Relaxed surfaces of PbBr2 (P-3m1)

Miller indices refer to the conventional cell with roughly a = 4.4 Å, c = 6.2 Å. A slab's termination, or an adsorbate's site, needn't be the most stable one. Unless it was free, the lattice is the bulk crystal's, which may come from another functional.

A (0001) slab (4 Br and 2 Pb atoms), relaxed in r2SCAN+rVV10:
6
Lattice="4.3991 0 0 -2.1996 3.8098 0 0 0 24.0542" pbc="T T F"
Br 2.2 1.27 7.209
Pb 0 0 8.884
Br 0 2.54 10.557
Br 2.2 1.27 13.498
Pb 0 0 15.17
Br 0 2.54 16.845

A (01-13) slab (18 Br and 9 Pb atoms), relaxed in r2SCAN+rVV10:
27
Lattice="4.3991 0 0 -2.1996 13.0445 0 0 0 30.8184" pbc="T T F"
Br 2.2 2.048 7.274
Pb 2.2 12.972 8.063
Br 0 11.274 8.916
Br 0 5.14 9.046
Pb 2.2 3.277 9.927
Br 0 1.202 10.618
Br 2.2 8.678 10.913
Pb 0 6.717 11.712
Br 2.2 4.848 12.624
Br 0 11.886 12.757
Pb 2.2 9.99 13.63
Br 0 8.035 14.41
Br 0 2.199 14.485
Pb 2.2 0.308 15.409
Br 2.2 11.461 16.334
Br 2.2 5.625 16.408
Pb 0 3.67 17.188
Br 2.2 1.774 18.061
Br 0 8.812 18.195
Pb 2.2 6.943 19.107
Br 0 4.982 19.905
Br 2.2 12.458 20.2
Pb 0 10.383 20.892
Br 2.2 8.52 21.773
Br 2.2 2.385 21.902
Pb 0 0.688 22.755
Br 0 11.612 23.544
